Relaxed point defects in InGa3Sb4 (P-43m)

Each is one defect in a periodic cell, named by the atoms that it adds and removes. Nearby atoms may have rearranged, and its site needn't be the most stable one. Unless it was free, the lattice is the bulk crystal's, which may come from another functional.

Ta in place of one In atom (Ga18In5Sb24Ta, charge +2), loosely relaxed in r2SCAN+rVV10:
48
Lattice="-6.2118 -6.2118 6.2118 -6.2118 6.2118 6.2118 -6.2118 0 -12.4236" pbc="T T T"
Ga -9.329 0.05 -9.303
Sb -7.819 1.622 -7.797
Ga -9.287 -3.082 -6.252
In -6.221 -0.007 -6.2
Ga -9.302 3.104 -6.157
Sb -10.848 -4.626 -4.63
Sb -7.811 -1.622 -4.599
Sb -10.805 1.584 -4.606
Ga -12.463 -3.081 -3.086
Ga -9.3 -0.016 -3.1
Ga -3.139 -0.037 -3.126
Ga -12.354 3.1 -3.099
Ga -6.223 3.086 -3.102
Sb -7.812 -4.607 -1.616
Sb -10.796 -1.625 -1.612
Sb -4.637 -1.597 -1.602
Sb -14.011 1.625 -1.623
Sb -7.816 1.592 -1.599
Sb -10.81 4.622 -1.588
Ga -9.318 -3.138 -0.002
In -12.401 0 -0.035
In -6.231 -0.006 0.024
Ga -9.315 3.093 -0.002
Sb -10.824 -4.608 1.609
Sb -13.991 -1.591 1.596
Sb -7.837 -1.625 1.609
Sb -10.814 1.592 1.592
Sb -4.626 1.622 1.616
Sb -7.823 4.629 1.581
Ga -6.173 -3.086 3.081
Ga -15.497 -0.038 3.12
Ga -9.336 -0.017 3.096
Ga -12.414 3.083 3.094
Ga -6.279 3.104 3.086
Sb -7.79 -4.631 4.635
Sb -10.821 -1.625 4.595
Sb -4.593 -1.596 4.594
Sb -7.825 1.584 4.595
Sb -4.664 4.66 4.659
Ta -6.21 -6.176 6.211
In -12.409 -0.005 6.19
In -6.205 0.013 6.201
Ga -9.326 3.1 6.152
Ga -9.345 -3.079 6.252
Sb -7.82 -1.584 7.82
Sb -10.814 1.619 7.794
Sb -7.76 4.658 7.759
Ga -9.3 0.052 9.293

Ta in place of one In atom (Ga18In5Sb24Ta, atomic moments summing to 1.3 μB), loosely relaxed in r2SCAN+rVV10:
48
Lattice="-6.2118 -6.2118 6.2118 -6.2118 6.2118 6.2118 -6.2118 0 -12.4236" pbc="T T T"
Ga -9.318 0.014 -9.315
Sb -7.811 1.615 -7.816
Ga -9.311 -3.096 -6.229
In -6.209 -0.003 -6.222
Ga -9.319 3.109 -6.213
Sb -10.842 -4.622 -4.639
Sb -7.811 -1.606 -4.615
Sb -10.808 1.597 -4.61
Ga -12.428 -3.098 -3.112
Ga -9.307 -0.007 -3.105
Ga -3.108 0 -3.107
Ga -12.407 3.109 -3.118
Ga -6.212 3.099 -3.106
Sb -7.816 -4.612 -1.61
Sb -10.813 -1.608 -1.607
Sb -4.611 -1.606 -1.609
Sb -14.02 1.617 -1.616
Sb -7.808 1.596 -1.598
Sb -10.808 4.611 -1.609
Ga -9.317 -3.116 -0.004
In -12.428 -0.002 -0.014
In -6.203 -0.004 0.01
Ga -9.317 3.103 -0.003
Sb -10.819 -4.611 1.601
Sb -14.018 -1.607 1.603
Sb -7.818 -1.609 1.602
Sb -1.581 -1.575 1.575
Sb -10.824 1.598 1.594
Sb -4.612 1.617 1.61
Sb -7.825 4.613 1.601
Ga -6.204 -3.1 3.105
Ga -15.525 -0.002 3.097
Ga -9.326 -0.007 3.099
Ga -12.423 3.1 3.1
Ga -6.227 3.111 3.109
Sb -7.79 -4.625 4.634
Sb -10.821 -1.607 4.607
Sb -4.604 -1.594 4.601
Sb -7.821 1.597 4.602
Ta -6.212 -6.202 6.213
Ga -9.32 -3.096 6.22
In -12.424 -0.003 6.212
In -6.209 0.007 6.209
Ga -9.314 3.105 6.205
Sb -7.818 -1.591 7.817
Sb -10.821 1.613 7.809
Ga -9.316 0.015 9.309
Sb -10.846 -1.57 10.846

Ta in place of one In atom (Ga18In5Sb24Ta, charge -2, atomic moments summing to 2.2 μB), loosely relaxed in r2SCAN+rVV10:
48
Lattice="-6.2118 -6.2118 6.2118 -6.2118 6.2118 6.2118 -6.2118 0 -12.4236" pbc="T T T"
Sb -7.801 -1.557 -10.829
Ga -9.334 -0.037 -9.3
Sb -10.829 -1.645 -7.793
Sb -7.818 1.597 -7.842
Ga -9.325 3.131 -6.259
Ga -9.317 -3.128 -6.166
In -12.419 -0.01 -6.214
In -6.192 0.016 -6.245
Sb -10.835 -4.718 -4.659
Sb -7.801 -1.56 -4.61
Sb -10.818 1.632 -4.626
Ga -12.384 -3.156 -3.152
Ga -6.209 -3.079 -3.105
Ga -15.515 -0.044 -3.116
Ga -9.319 0.035 -3.116
Ga -3.12 0.008 -3.135
Ga -12.461 3.097 -3.105
Sb -7.802 -4.566 -1.577
Sb -10.82 -1.588 -1.626
Sb -4.591 -1.606 -1.609
Sb -14.054 1.585 -1.597
Sb -7.799 1.609 -1.605
Sb -10.812 4.596 -1.624
Ga -9.308 -3.043 -0.002
In -12.443 -0.014 -0.005
In -6.187 0.005 -0.007
Ta -0.041 -0.004 0.005
Ga -9.321 3.105 -0.006
Sb -10.817 -4.572 1.569
Sb -14.037 -1.613 1.61
Sb -7.807 -1.562 1.612
Sb -10.84 1.606 1.596
Sb -4.584 1.598 1.604
Sb -7.821 4.594 1.607
Ga -12.417 -3.092 3.095
Ga -6.238 -3.136 3.12
Ga -15.505 0.016 3.122
Ga -9.318 0.038 3.11
Ga -6.177 3.118 3.112
Sb -7.798 -4.688 4.614
Sb -10.821 -1.575 4.606
Sb -7.81 1.626 4.621
Ga -9.3 -3.126 6.17
In -12.433 0.012 6.232
Ga -9.316 3.117 6.248
Sb -7.794 -1.641 7.792
Sb -10.809 1.59 7.838
Sb -10.865 -1.517 10.86

Ta in place of one In atom (Ga18In5Sb24Ta, charge -4, atomic moments summing to 1.3 μB), loosely relaxed in r2SCAN+rVV10:
48
Lattice="-6.2118 -6.2118 6.2118 -6.2118 6.2118 6.2118 -6.2118 0 -12.4236" pbc="T T T"
Ta -6.3 -0.072 -12.326
Sb -7.785 1.604 -7.856
Sb -10.833 -1.64 -7.787
Ga -9.351 3.146 -6.322
Ga -9.311 -3.11 -6.153
In -6.171 0.036 -6.239
Sb -10.803 -4.795 -4.717
Sb -7.807 -1.505 -4.598
Sb -10.816 1.632 -4.646
Ga -12.312 -3.187 -3.199
Ga -6.219 -3.046 -3.112
Ga -15.495 -0.078 -3.136
Ga -3.109 -0.012 -3.138
Ga -9.322 0.077 -3.095
Ga -12.461 3.076 -3.104
Sb -7.825 -4.526 -1.589
Sb -10.838 -1.554 -1.623
Sb -4.582 -1.629 -1.601
Sb -14.072 1.588 -1.603
Sb -7.779 1.624 -1.598
Sb -10.816 4.584 -1.627
Ga -9.315 -2.986 -0.009
In -12.478 -0.009 0.008
In -6.173 -0.004 -0.011
Ga -9.322 3.097 -0.003
Sb -10.791 -4.545 1.572
Sb -14.039 -1.657 1.605
Sb -7.812 -1.536 1.617
Sb -10.867 1.619 1.597
Sb -4.578 1.615 1.578
Sb -7.824 4.576 1.608
Sb -1.665 -1.592 1.652
Ga -12.393 -3.07 3.107
Ga -6.252 -3.145 3.135
Ga -15.489 -0.01 3.114
Ga -3.143 0.008 3.139
Ga -9.325 0.078 3.097
Ga -6.131 3.145 3.13
Sb -7.73 -4.793 4.622
Sb -10.814 -1.529 4.613
Sb -7.793 1.626 4.62
Ga -9.26 -3.157 6.096
In -12.473 0.032 6.23
In -6.227 -0.04 6.228
Ga -9.333 3.07 6.255
Sb -7.792 -1.705 7.78
Sb -10.827 1.562 7.856
Sb -10.905 -1.408 10.888

Ta in place of one In atom (Ga18In5Sb24Ta, charge -3, atomic moments summing to 1.8 μB), loosely relaxed in r2SCAN+rVV10:
48
Lattice="-6.2118 -6.2118 6.2118 -6.2118 6.2118 6.2118 -6.2118 0 -12.4236" pbc="T T T"
Sb -7.777 -1.53 -10.815
Sb -7.795 1.588 -7.861
Sb -10.811 -1.63 -7.79
In -6.17 0.024 -6.258
Ga -9.315 3.131 -6.295
Ga -9.324 -3.14 -6.155
In -12.409 -0.016 -6.209
Sb -10.849 -4.792 -4.714
Sb -13.992 -1.631 -4.619
Sb -7.803 -1.534 -4.626
Sb -10.807 1.638 -4.636
Ga -12.347 -3.178 -3.186
Ga -6.221 -3.051 -3.114
Ga -15.503 -0.021 -3.127
Ga -9.321 0.042 -3.115
Ga -3.122 -0.002 -3.149
Ga -12.459 3.087 -3.107
Sb -7.805 -4.543 -1.583
Sb -10.825 -1.582 -1.625
Sb -4.579 -1.622 -1.61
Sb -14.038 1.577 -1.585
Sb -7.792 1.62 -1.61
Sb -10.8 4.598 -1.639
Sb -17.062 -1.454 -1.544
Ga -9.296 -3.02 -0.005
In -12.43 -0.016 0.017
In -6.171 0.014 -0.023
Ta -0.094 0.009 -0.046
Ga -9.311 3.12 -0.013
Sb -10.805 -4.557 1.565
Sb -14.032 -1.634 1.606
Sb -7.803 -1.536 1.606
Sb -10.84 1.648 1.595
Sb -4.584 1.61 1.6
Sb -7.803 4.587 1.608
Ga -12.403 -3.085 3.098
Ga -6.223 -3.1 3.111
Ga -15.49 0.016 3.105
Ga -3.116 -0.023 3.117
Ga -9.319 0.069 3.097
Ga -6.146 3.134 3.144
Sb -7.824 -4.645 4.579
Sb -10.813 -1.552 4.601
Sb -7.796 1.618 4.621
Ga -9.297 -3.094 6.178
In -12.434 0.031 6.227
Ga -9.277 3.122 6.254
Sb -10.805 1.608 7.829

Ta in place of one In atom (Ga18In5Sb24Ta, charge -1, atomic moments summing to 1.8 μB), loosely relaxed in r2SCAN+rVV10:
48
Lattice="-6.2118 -6.2118 6.2118 -6.2118 6.2118 6.2118 -6.2118 0 -12.4236" pbc="T T T"
Sb -10.833 -1.619 -7.799
Sb -7.8 1.616 -7.83
Ga -9.32 -3.106 -6.192
In -6.194 0.016 -6.22
Ga -9.31 3.117 -6.236
Ta -12.452 6.076 -6.175
Sb -10.872 -4.689 -4.71
Sb -7.812 -1.571 -4.613
Sb -10.814 1.617 -4.62
Ga -12.387 -3.133 -3.153
Ga -6.218 -3.084 -3.11
Ga -9.313 0.021 -3.104
Ga -3.081 0.017 -3.086
Ga -12.428 3.112 -3.11
Sb -7.826 -4.6 -1.617
Sb -10.82 -1.594 -1.617
Sb -4.608 -1.599 -1.606
Sb -17.013 -1.538 -1.605
Sb -14.039 1.62 -1.614
Sb -7.8 1.608 -1.601
Sb -10.809 4.616 -1.615
Ga -9.312 -3.077 -0.008
In -12.44 0.004 -0.02
In -6.194 0.009 0.012
Ga -9.318 3.109 -0.004
Sb -10.794 -4.597 1.605
Sb -14.018 -1.607 1.601
Sb -7.812 -1.587 1.605
Sb -1.67 -1.593 1.641
Sb -10.837 1.608 1.594
Sb -4.6 1.63 1.606
Sb -7.826 4.613 1.605
Ga -12.413 -3.098 3.101
Ga -6.237 -3.125 3.131
Ga -15.541 0.012 3.073
Ga -9.324 0.019 3.095
Ga -3.149 0.018 3.146
Ga -6.2 3.132 3.113
Sb -10.812 -1.589 4.605
Sb -7.812 1.615 4.606
Sb -7.731 -4.693 4.686
Ga -9.291 -3.118 6.18
In -12.434 0.004 6.21
In -6.21 -0.001 6.208
Ga -9.336 3.095 6.216
Sb -7.794 -1.622 7.79
Sb -10.834 1.603 7.826
Ga -9.282 0 9.277

Ta in place of one In atom (Ga18In5Sb24Ta, charge +1, atomic moments summing to 0.7 μB), loosely relaxed in r2SCAN+rVV10:
48
Lattice="-6.2118 -6.2118 6.2118 -6.2118 6.2118 6.2118 -6.2118 0 -12.4236" pbc="T T T"
Ga -9.317 0.033 -9.316
Sb -7.806 1.614 -7.81
Ta -12.428 -6.188 -6.203
Ga -9.296 -3.081 -6.241
In -6.206 0.002 -6.208
Ga -9.317 3.094 -6.193
Sb -10.84 -4.614 -4.644
Sb -7.809 -1.604 -4.612
Sb -10.805 1.583 -4.605
Ga -12.44 -3.09 -3.101
Ga -9.3 -0.012 -3.098
Ga -3.128 -0.035 -3.11
Ga -12.38 3.096 -3.107
Ga -6.217 3.096 -3.099
Sb -7.822 -4.608 -1.623
Sb -10.805 -1.614 -1.607
Sb -4.632 -1.61 -1.597
Sb -14.02 1.619 -1.615
Sb -7.81 1.596 -1.596
Sb -10.813 4.614 -1.597
Ga -9.318 -3.127 -0.003
In -12.417 -0.003 -0.023
In -6.218 -0.004 0.019
Ga -9.318 3.1 -0.003
Sb -10.815 -4.608 1.616
Sb -14.006 -1.611 1.59
Sb -7.829 -1.615 1.603
Sb -10.823 1.595 1.592
Sb -4.621 1.621 1.612
Sb -7.824 4.616 1.591
Ga -6.198 -3.093 3.097
Ga -15.512 -0.035 3.103
Ga -9.338 -0.014 3.094
Ga -12.422 3.095 3.091
Ga -6.257 3.101 3.102
Sb -7.796 -4.618 4.643
Sb -10.827 -1.608 4.605
Sb -4.597 -1.595 4.592
Sb -7.83 1.582 4.598
Sb -4.667 4.625 4.661
Ga -9.341 -3.084 6.235
In -12.43 0 6.199
In -6.212 0.007 6.209
Ga -9.325 3.088 6.183
Sb -7.829 -1.59 7.827
Sb -10.833 1.61 7.807
Sb -7.774 4.615 7.767
Ga -9.321 0.034 9.311

Ta in place of one In atom (Ga18In5Sb24Ta, charge +2), loosely relaxed in HSE06:
48
Lattice="-6.2118 -6.2118 6.2118 -6.2118 6.2118 6.2118 -6.2118 0 -12.4236" pbc="T T T"
Ga -9.326 0.056 -9.305
Sb -7.819 1.623 -7.795
Ga -9.293 -3.086 -6.258
Ta -12.422 -6.183 -6.209
In -6.219 -0.007 -6.198
Ga -9.307 3.109 -6.158
Sb -10.866 -4.648 -4.652
Sb -7.818 -1.625 -4.604
Sb -10.807 1.587 -4.608
Ga -12.463 -3.085 -3.09
Ga -9.304 -0.014 -3.104
Ga -3.134 -0.04 -3.123
Ga -12.354 3.105 -3.103
Ga -6.22 3.088 -3.101
Sb -7.815 -4.607 -1.619
Sb -10.797 -1.627 -1.616
Sb -4.635 -1.597 -1.602
Sb -14.009 1.625 -1.624
Sb -7.818 1.593 -1.602
Sb -10.813 4.622 -1.59
Ga -9.318 -3.136 -0.001
In -12.399 -0.002 -0.032
In -6.232 -0.005 0.022
Ga -9.316 3.095 -0.002
Sb -10.82 -4.608 1.613
Sb -13.995 -1.593 1.596
Sb -7.834 -1.627 1.61
Sb -10.812 1.593 1.596
Sb -4.627 1.624 1.616
Sb -7.821 4.626 1.583
Ga -6.173 -3.089 3.083
Ga -15.502 -0.04 3.117
Ga -9.33 -0.015 3.099
Ga -12.417 3.086 3.092
Ga -6.281 3.106 3.09
Sb -10.814 -1.626 4.599
Sb -4.594 -1.594 4.589
Sb -7.822 1.587 4.6
Sb -7.769 -4.652 4.654
Sb -4.678 4.676 4.672
In -12.411 -0.005 6.189
In -6.205 0.01 6.203
Ga -9.322 3.105 6.152
Ga -9.339 -3.084 6.255
Sb -7.748 4.674 7.747
Sb -7.822 -1.584 7.823
Sb -10.815 1.621 7.793
Ga -9.303 0.058 9.294

Ta in place of one In atom (Ga18In5Sb24Ta, charge +1, atomic moments summing to 0.7 μB), relaxed in HSE06:
48
Lattice="-6.2118 -6.2118 6.2118 -6.2118 6.2118 6.2118 -6.2118 0 -12.4236" pbc="T T T"
Ga -9.311 0.034 -9.321
Sb -7.807 1.612 -7.807
Ga -9.302 -3.087 -6.243
In -6.204 -0.001 -6.207
Ga -9.32 3.098 -6.193
Sb -10.857 -4.624 -4.66
Sb -7.815 -1.608 -4.616
Sb -10.808 1.586 -4.607
Ga -12.442 -3.094 -3.104
Ga -9.305 -0.01 -3.103
Ga -3.118 -0.031 -3.103
Ga -12.389 3.099 -3.115
Ga -6.215 3.098 -3.098
Sb -7.827 -4.607 -1.626
Sb -10.809 -1.615 -1.612
Sb -4.624 -1.613 -1.597
Sb -14.018 1.616 -1.613
Sb -7.815 1.598 -1.601
Sb -10.818 4.609 -1.604
Ga -9.319 -3.122 -0.003
In -12.416 -0.004 -0.019
In -6.22 -0.004 0.014
Ga -9.319 3.103 -0.003
Sb -10.811 -4.607 1.618
Sb -14.012 -1.612 1.592
Sb -7.825 -1.617 1.607
Sb -10.82 1.598 1.595
Sb -4.621 1.618 1.61
Sb -7.821 4.612 1.598
Ga -6.197 -3.097 3.101
Ga -15.521 -0.032 3.097
Ga -9.332 -0.012 3.098
Ga -12.424 3.098 3.092
Ga -6.252 3.102 3.109
Sb -10.821 -1.61 4.609
Sb -4.595 -1.591 4.59
Sb -7.828 1.586 4.602
Sb -7.778 -4.629 4.661
Sb -4.673 4.635 4.672
Ta -6.216 -6.193 6.218
Ga -9.334 -3.089 6.236
In -12.433 -0.003 6.198
In -6.212 0.004 6.209
Ga -9.319 3.094 6.188
Sb -7.831 -1.588 7.83
Sb -10.834 1.608 7.805
Sb -7.761 4.632 7.752
Ga -9.326 0.036 9.316

Ta in place of one In atom (Ga18In5Sb24Ta, atomic moments summing to 1.3 μB), relaxed in HSE06:
48
Lattice="-6.2118 -6.2118 6.2118 -6.2118 6.2118 6.2118 -6.2118 0 -12.4236" pbc="T T T"
Sb -7.813 1.613 -7.817
Ga -9.317 -3.101 -6.224
In -6.207 -0.003 -6.223
Ga -9.322 3.113 -6.215
Sb -10.852 -4.635 -4.649
Sb -7.813 -1.605 -4.617
Sb -10.814 1.603 -4.612
Ga -12.426 -3.104 -3.116
Ga -9.314 -0.003 -3.111
Ga -3.103 0.004 -3.102
Ga -12.414 3.112 -3.118
Ga -6.211 3.102 -3.107
Sb -7.816 -4.611 -1.608
Sb -10.817 -1.607 -1.609
Sb -4.608 -1.606 -1.611
Sb -14.023 1.613 -1.614
Sb -7.812 1.598 -1.604
Sb -10.808 4.611 -1.613
Ga -9.318 -3.113 -0.003
In -12.427 -0.002 -0.01
In -6.203 -0.003 0.004
Ga -9.317 3.105 -0.003
Sb -10.818 -4.612 1.602
Sb -14.023 -1.605 1.604
Sb -7.814 -1.608 1.601
Sb -1.571 -1.569 1.567
Sb -10.819 1.598 1.599
Sb -4.609 1.614 1.608
Sb -7.823 4.611 1.604
Ga -6.207 -3.105 3.108
Ga -15.529 0.005 3.095
Ga -9.318 -0.004 3.104
Ga -3.101 0.008 3.103
Ga -12.423 3.102 3.101
Ga -6.22 3.115 3.111
Sb -7.78 -4.636 4.642
Sb -10.818 -1.606 4.61
Sb -4.602 -1.595 4.6
Sb -7.818 1.603 4.605
Ta -6.213 -6.205 6.213
Ga -9.314 -3.102 6.216
In -12.424 -0.003 6.214
In -6.21 0.004 6.209
Ga -9.311 3.11 6.208
Sb -7.818 -1.593 7.817
Sb -10.821 1.611 7.81
Ga -9.321 0.01 9.314
Sb -10.855 -1.563 10.855

Ta in place of one In atom (Ga18In5Sb24Ta, charge -2, atomic moments summing to 1.3 μB), relaxed in HSE06:
48
Lattice="-6.2118 -6.2118 6.2118 -6.2118 6.2118 6.2118 -6.2118 0 -12.4236" pbc="T T T"
Sb -10.828 -1.602 -7.805
Sb -7.789 1.607 -7.838
Ga -9.331 3.122 -6.274
Ga -9.335 -3.111 -6.192
In -6.184 0.019 -6.225
Ta -12.462 6.105 -6.164
Sb -10.861 -4.726 -4.716
Sb -7.818 -1.56 -4.622
Sb -10.813 1.612 -4.628
Ga -12.374 -3.143 -3.175
Ga -6.228 -3.076 -3.116
Ga -9.32 0.028 -3.102
Ga -3.086 0.009 -3.087
Ga -12.439 3.103 -3.119
Sb -7.828 -4.586 -1.613
Sb -10.831 -1.59 -1.616
Sb -4.597 -1.627 -1.608
Sb -17.051 -1.476 -1.578
Sb -14.035 1.606 -1.606
Sb -7.8 1.617 -1.602
Sb -10.81 4.604 -1.622
Ga -9.317 -3.067 -0.009
In -12.446 -0.004 0.001
In -6.19 -0.005 -0.004
Ga -9.315 3.114 -0.002
Sb -10.795 -4.587 1.605
Sb -14.031 -1.634 1.603
Sb -7.811 -1.587 1.606
Sb -1.644 -1.564 1.633
Sb -10.839 1.625 1.598
Sb -4.602 1.62 1.592
Sb -7.821 4.598 1.617
Ga -12.407 -3.091 3.107
Ga -6.237 -3.127 3.141
Ga -15.531 0.004 3.076
Ga -9.325 0.029 3.093
Ga -3.134 0.022 3.131
Ga -6.171 3.131 3.135
Sb -10.809 -1.578 4.616
Sb -7.81 1.607 4.607
Sb -7.725 -4.718 4.679
Ga -9.274 -3.124 6.171
In -12.446 0.009 6.217
In -6.215 -0.013 6.212
Ga -9.317 3.089 6.235
Sb -7.802 -1.615 7.801
Sb -10.84 1.597 7.825
Ga -9.298 0 9.287

Ta in place of one In atom (Ga18In5Sb24Ta, charge -4), relaxed in HSE06:
48
Lattice="-6.2118 -6.2118 6.2118 -6.2118 6.2118 6.2118 -6.2118 0 -12.4236" pbc="T T T"
Sb -7.801 1.584 -7.901
Sb -10.793 -1.643 -7.798
In -6.186 0.001 -6.304
Ga -9.281 3.097 -6.279
Ga -9.321 -3.18 -6.172
In -12.385 -0.008 -6.211
Sb -10.907 -4.81 -4.799
Sb -13.982 -1.612 -4.592
Sb -7.792 -1.582 -4.642
Sb -10.791 1.638 -4.612
Ga -12.315 -3.195 -3.192
Ga -3.169 -0.032 -3.167
Ga -12.494 3.159 -3.18
Ga -6.222 -3.088 -3.097
Ga -9.306 0.009 -3.12
Ga -15.498 -0.033 -3.039
Sb -10.777 4.579 -1.657
Sb -7.827 -4.569 -1.571
Sb -10.809 -1.588 -1.609
Sb -4.601 -1.634 -1.607
Sb -13.974 1.593 -1.595
Sb -7.801 1.625 -1.616
Sb -17.075 -1.455 -1.438
Ga -9.288 -3.038 0.016
In -12.408 -0.015 0.025
In -6.177 0.022 -0.031
Ga -9.315 3.124 0.01
Sb -1.434 -1.38 1.41
Sb -10.837 -4.587 1.546
Sb -14.019 -1.625 1.612
Sb -7.771 -1.56 1.615
Sb -10.813 1.621 1.619
Sb -4.615 1.576 1.647
Sb -7.793 4.589 1.629
Ga -12.399 -3.082 3.097
Ga -3.064 -0.091 3.051
Ga -15.533 0.034 3.065
Ga -9.289 0.035 3.126
Ga -6.241 -3.136 3.167
Ga -6.127 3.148 3.192
Sb -8.001 -4.578 4.578
Sb -10.827 -1.549 4.629
Sb -7.809 1.627 4.641
Ta -6.319 -6.038 5.985
In -12.439 0.049 6.249
Ga -9.363 -3.066 6.283
Ga -9.262 3.155 6.306
Sb -10.788 1.603 7.865

Ta in place of one In atom (Ga18In5Sb24Ta, charge -3, atomic moments summing to 1.8 μB), relaxed in HSE06:
48
Lattice="-6.2118 -6.2118 6.2118 -6.2118 6.2118 6.2118 -6.2118 0 -12.4236" pbc="T T T"
Sb -7.761 -1.524 -10.828
Ga -9.314 -0.032 -9.316
Sb -7.793 1.583 -7.863
Sb -10.811 -1.626 -7.796
In -6.174 0.021 -6.257
Ga -9.312 3.131 -6.296
Ga -9.338 -3.149 -6.159
In -12.407 -0.015 -6.21
Sb -10.861 -4.795 -4.72
Sb -13.995 -1.625 -4.62
Sb -7.805 -1.546 -4.629
Sb -10.807 1.642 -4.631
Ga -12.351 -3.18 -3.192
Ga -6.215 -3.048 -3.108
Ga -15.515 -0.031 -3.113
Ga -9.322 0.036 -3.119
Ga -3.111 0.011 -3.14
Ga -12.468 3.094 -3.108
Sb -7.802 -4.546 -1.584
Sb -10.827 -1.589 -1.625
Sb -4.57 -1.617 -1.605
Sb -14.039 1.569 -1.583
Sb -7.797 1.623 -1.616
Sb -10.801 4.598 -1.643
Sb -17.067 -1.456 -1.528
Ta -0.097 0.014 -0.055
Ga -9.293 -3.024 -0.006
In -12.43 -0.02 0.019
In -6.172 0.02 -0.024
Ga -9.312 3.124 -0.012
Sb -10.807 -4.56 1.563
Sb -14.037 -1.633 1.61
Sb -7.8 -1.536 1.601
Sb -10.838 1.65 1.599
Sb -4.578 1.606 1.601
Sb -7.802 4.588 1.613
Ga -12.404 -3.084 3.095
Ga -6.224 -3.103 3.11
Ga -15.502 0.025 3.096
Ga -9.314 0.07 3.098
Ga -6.14 3.138 3.147
Sb -7.817 -4.633 4.587
Sb -10.815 -1.551 4.603
Sb -7.795 1.622 4.619
Ga -9.297 -3.095 6.179
In -12.434 0.032 6.229
Ga -9.273 3.123 6.262
Sb -10.806 1.603 7.833

Ta in place of one In atom (Ga18In5Sb24Ta, charge -1, atomic moments summing to 1.8 μB), relaxed in HSE06:
48
Lattice="-6.2118 -6.2118 6.2118 -6.2118 6.2118 6.2118 -6.2118 0 -12.4236" pbc="T T T"
Sb -7.799 1.615 -7.83
Ga -9.329 -3.111 -6.194
In -6.194 0.013 -6.221
Ga -9.316 3.122 -6.243
Ta -12.454 6.078 -6.172
Sb -10.877 -4.693 -4.714
Sb -7.814 -1.577 -4.616
Sb -10.819 1.623 -4.622
Ga -12.387 -3.137 -3.159
Ga -6.218 -3.086 -3.11
Ga -9.316 0.022 -3.11
Ga -3.078 0.024 -3.083
Ga -12.435 3.114 -3.108
Sb -7.824 -4.6 -1.615
Sb -10.822 -1.596 -1.62
Sb -4.603 -1.601 -1.608
Sb -17.025 -1.527 -1.596
Sb -14.037 1.614 -1.608
Sb -7.802 1.611 -1.607
Sb -10.808 4.615 -1.619
Ga -9.313 -3.079 -0.008
In -12.437 0 -0.014
In -6.195 0.008 0.005
Ga -9.318 3.111 -0.005
Sb -10.797 -4.599 1.603
Sb -14.025 -1.608 1.603
Sb -7.809 -1.59 1.604
Sb -1.66 -1.586 1.635
Sb -10.831 1.609 1.598
Sb -4.6 1.627 1.603
Sb -7.827 4.611 1.609
Ga -12.411 -3.094 3.1
Ga -6.237 -3.13 3.133
Ga -15.544 0.021 3.072
Ga -9.318 0.019 3.1
Ga -3.142 0.015 3.14
Ga -6.192 3.135 3.116
Sb -10.808 -1.591 4.61
Sb -4.621 -1.615 4.621
Sb -7.811 1.621 4.608
Sb -7.722 -4.698 4.689
Ga -9.282 -3.125 6.179
In -12.435 0.001 6.211
In -6.211 -0.001 6.208
Ga -9.334 3.099 6.223
Sb -7.797 -1.617 7.793
Sb -10.835 1.598 7.824
Ga -9.29 -0.003 9.286
